Relaxed structures: I4/mmm ZrH2(101) on P63/mmc Ru(0001)

8 cells of ZrH2(101) on 12 of Ru(0001), with [10-1] along [11-20]; the film is strained by −0.1% and −4.7% in the plane and +2.0% along its normal. The learned potential PET-MAD placed the film on the substrate, for up to three pairs of terminations. DFT then relaxed up to 6 Å on each side of the interface, with the rest of the substrate held and the rest of the film rigid, and the same atoms of each slab alone.

The interface (64 H, 72 Ru and 32 Zr atoms), relaxed in r2SCAN+rVV10:
168
Lattice="-5.3983 0 0 0 -14.0253 0 0 0 35.84" pbc="T T F"
Ru -5.397 -12.468 6.686
Ru -2.698 -12.468 6.686
Ru -4.048 -10.131 6.686
Ru -1.349 -10.131 6.686
Ru -5.397 -7.793 6.686
Ru -2.698 -7.793 6.686
Ru -4.048 -5.455 6.686
Ru -1.349 -5.455 6.686
Ru -5.397 -3.118 6.686
Ru -2.698 -3.118 6.686
Ru -4.048 -0.78 6.686
Ru -1.349 -0.78 6.686
Ru -4.049 -13.246 8.738
Ru -1.349 -13.246 8.738
Ru -2.699 -10.908 8.738
Ru 0 -10.908 8.738
Ru -4.049 -8.571 8.738
Ru -1.349 -8.571 8.738
Ru -2.699 -6.233 8.738
Ru 0 -6.233 8.738
Ru -4.049 -3.896 8.738
Ru -1.349 -3.896 8.738
Ru -2.699 -1.558 8.738
Ru 0 -1.558 8.738
Ru -2.7 -12.468 10.889
Ru -0.001 -12.468 10.889
Ru -4.049 -10.13 10.889
Ru -1.35 -10.13 10.889
Ru -2.7 -7.793 10.889
Ru -0.001 -7.793 10.889
Ru -4.049 -5.455 10.889
Ru -1.35 -5.455 10.889
Ru -2.7 -3.118 10.889
Ru -0.001 -3.118 10.889
Ru -4.049 -0.78 10.889
Ru -1.35 -0.78 10.889
Ru -4.056 -13.229 13.025
Ru -1.342 -13.228 13.027
Ru -5.391 -10.892 13.035
Ru -2.693 -10.903 13.026
Ru -4.043 -8.562 13.035
Ru -1.355 -8.562 13.034
Ru -5.391 -6.232 13.039
Ru -2.693 -6.225 13.017
Ru -4.045 -3.891 13.024
Ru -1.356 -3.893 13.023
Ru -5.397 -1.555 13
Ru -2.695 -1.556 13.021
Ru -2.704 -12.491 15.148
Ru -0.011 -12.44 15.14
Ru -1.327 -5.443 15.133
Ru -2.709 -3.122 15.134
Ru -0.009 -3.119 15.114
Ru -4.035 -0.772 15.103
Ru -1.341 -0.773 15.112
Ru -4.016 -10.128 15.161
Ru -1.34 -10.127 15.163
Ru -2.704 -7.756 15.151
Ru -0.004 -7.815 15.159
Ru -4.037 -5.449 15.16
Ru -5.374 -1.55 17.089
Ru -4.077 -13.273 17.241
Ru -1.39 -13.313 17.244
Ru -2.627 -10.983 17.23
Ru -4.037 -8.563 17.237
Ru -2.655 -6.137 17.227
Ru -1.337 -3.842 17.238
Ru -5.363 -10.809 17.287
Ru -1.43 -8.589 17.261
Ru -5.335 -6.276 17.271
Ru -4.156 -3.909 17.268
Ru -2.682 -1.53 17.256
H -2.264 -11.951 18.84
H -2.286 -5.124 18.811
H -4.855 -13.742 18.881
H -4.844 -3.385 18.928
H -5.012 -10.373 19.023
H -2.157 -8.566 18.972
H -5.005 -6.738 19.011
H -2.297 -1.544 19.031
Zr -0.352 -1.548 19.649
Zr -3.019 -13.785 19.737
Zr -0.401 -12.101 19.729
Zr -3.104 -10.244 19.73
Zr -0.309 -8.545 19.734
Zr -3.095 -6.874 19.72
Zr -0.416 -5.03 19.735
Zr -3.016 -3.315 19.738
H -1.135 -13.862 20.522
H -3.88 -12.039 20.509
H -1.189 -10.301 20.517
H -1.19 -6.814 20.525
H -3.884 -5.076 20.5
H -1.131 -3.258 20.525
H -3.857 -1.538 20.505
H -3.859 -8.555 20.574
H -2.948 -13.819 21.844
H -0.249 -12.061 21.839
H -2.948 -6.803 21.849
H -0.248 -5.057 21.842
H -2.947 -3.298 21.841
H -0.233 -1.545 21.831
H -2.945 -10.313 21.852
H -0.261 -8.56 21.855
Zr -1.05 -13.824 22.587
Zr -3.752 -12.065 22.593
Zr -1.059 -10.314 22.605
Zr -3.765 -8.559 22.603
Zr -1.061 -6.804 22.605
Zr -3.751 -5.053 22.592
Zr -1.049 -3.294 22.59
Zr -3.758 -1.545 22.603
H -1.841 -1.546 23.346
H -4.54 -13.816 23.351
H -1.841 -12.074 23.354
H -4.544 -10.315 23.354
H -1.849 -8.559 23.353
H -4.545 -6.803 23.353
H -1.841 -5.044 23.354
H -4.538 -3.301 23.352
H -0.858 -13.82 24.689
H -3.557 -12.067 24.689
H -0.858 -10.314 24.689
H -3.557 -8.56 24.689
H -0.858 -6.807 24.689
H -3.557 -5.054 24.689
H -0.858 -3.301 24.689
H -3.557 -1.548 24.689
Zr -4.354 -13.82 25.418
Zr -1.654 -12.067 25.418
Zr -4.354 -10.313 25.418
Zr -1.654 -8.56 25.418
Zr -4.354 -6.807 25.418
Zr -1.654 -5.054 25.418
Zr -4.353 -3.301 25.418
Zr -1.654 -1.548 25.418
H -2.441 -13.821 26.216
H -5.14 -12.068 26.216
H -2.441 -10.315 26.216
H -5.14 -8.561 26.216
H -2.441 -6.808 26.216
H -5.14 -5.055 26.216
H -2.441 -3.302 26.216
H -5.14 -1.549 26.216
H -4.133 -13.826 27.548
H -1.434 -12.073 27.548
H -4.133 -10.319 27.548
H -1.434 -8.566 27.548
H -4.133 -6.813 27.548
H -1.434 -5.06 27.548
H -4.133 -3.307 27.548
H -1.434 -1.554 27.548
Zr -2.211 -13.825 28.257
Zr -4.91 -12.071 28.257
Zr -2.211 -10.318 28.257
Zr -4.91 -8.565 28.257
Zr -2.211 -6.812 28.257
Zr -4.91 -5.059 28.257
Zr -2.211 -3.306 28.257
Zr -4.91 -1.552 28.257
H -0.343 -13.822 29.169
H -3.042 -12.069 29.169
H -0.343 -10.316 29.169
H -3.042 -8.563 29.169
H -0.343 -6.81 29.169
H -3.042 -5.056 29.169
H -0.343 -3.303 29.169
H -3.042 -1.55 29.169

The strained slab of I4/mmm ZrH2(101) alone (64 H and 32 Zr atoms), relaxed in r2SCAN+rVV10:
96
Lattice="-5.3983 0 0 0 -14.0253 0 0 0 24" pbc="T T F"
H -5.11 -13.816 6.856
H -2.411 -12.063 6.856
H -5.111 -10.31 6.856
H -2.412 -8.556 6.856
H -5.111 -6.803 6.856
H -2.411 -5.05 6.856
H -5.11 -3.297 6.856
H -2.411 -1.544 6.856
Zr -3.248 -13.816 7.771
Zr -0.549 -12.063 7.771
Zr -3.248 -10.31 7.771
Zr -0.549 -8.556 7.771
Zr -3.248 -6.803 7.771
Zr -0.549 -5.05 7.771
Zr -3.248 -3.297 7.771
Zr -0.549 -1.544 7.771
H -1.334 -13.816 8.461
H -4.033 -12.063 8.461
H -1.334 -10.31 8.461
H -4.033 -8.556 8.461
H -1.334 -6.803 8.461
H -4.033 -5.05 8.461
H -1.333 -3.297 8.461
H -4.033 -1.544 8.461
H -3.046 -13.815 9.791
H -0.347 -12.062 9.791
H -3.046 -10.309 9.791
H -0.347 -8.556 9.791
H -3.046 -6.803 9.791
H -0.347 -5.049 9.791
H -3.046 -3.296 9.791
H -0.347 -1.543 9.791
Zr -1.125 -13.815 10.582
Zr -3.824 -12.062 10.582
Zr -1.125 -10.309 10.582
Zr -3.823 -8.556 10.582
Zr -1.124 -6.803 10.582
Zr -3.824 -5.049 10.582
Zr -1.124 -3.296 10.582
Zr -3.824 -1.543 10.582
H -4.609 -13.815 11.326
H -1.909 -12.062 11.326
H -4.609 -10.309 11.326
H -1.909 -8.555 11.326
H -4.608 -6.802 11.326
H -1.909 -5.049 11.326
H -4.608 -3.296 11.326
H -1.909 -1.543 11.326
H -0.871 -13.815 12.657
H -3.57 -12.062 12.657
H -0.871 -10.309 12.657
H -3.57 -8.556 12.657
H -0.871 -6.803 12.657
H -3.57 -5.049 12.657
H -0.871 -3.296 12.657
H -3.57 -1.543 12.657
Zr -4.366 -13.815 13.386
Zr -1.667 -12.062 13.386
Zr -4.366 -10.309 13.386
Zr -1.667 -8.556 13.386
Zr -4.366 -6.802 13.386
Zr -1.667 -5.049 13.386
Zr -4.366 -3.296 13.386
Zr -1.667 -1.543 13.386
H -2.454 -13.816 14.185
H -5.153 -12.063 14.185
H -2.454 -10.31 14.185
H -5.153 -8.556 14.185
H -2.454 -6.803 14.185
H -5.153 -5.05 14.185
H -2.454 -3.297 14.185
H -5.153 -1.544 14.185
H -4.146 -13.821 15.517
H -1.447 -12.068 15.517
H -4.146 -10.315 15.517
H -1.447 -8.562 15.517
H -4.146 -6.808 15.517
H -1.447 -5.055 15.517
H -4.146 -3.302 15.517
H -1.447 -1.549 15.517
Zr -2.224 -13.82 16.226
Zr -4.923 -12.067 16.226
Zr -2.224 -10.313 16.226
Zr -4.923 -8.56 16.226
Zr -2.224 -6.807 16.226
Zr -4.923 -5.054 16.226
Zr -2.224 -3.301 16.226
Zr -4.923 -1.548 16.226
H -0.356 -13.817 17.138
H -3.055 -12.064 17.138
H -0.356 -10.311 17.138
H -3.055 -8.558 17.138
H -0.356 -6.805 17.138
H -3.055 -5.052 17.138
H -0.356 -3.299 17.138
H -3.055 -1.545 17.138
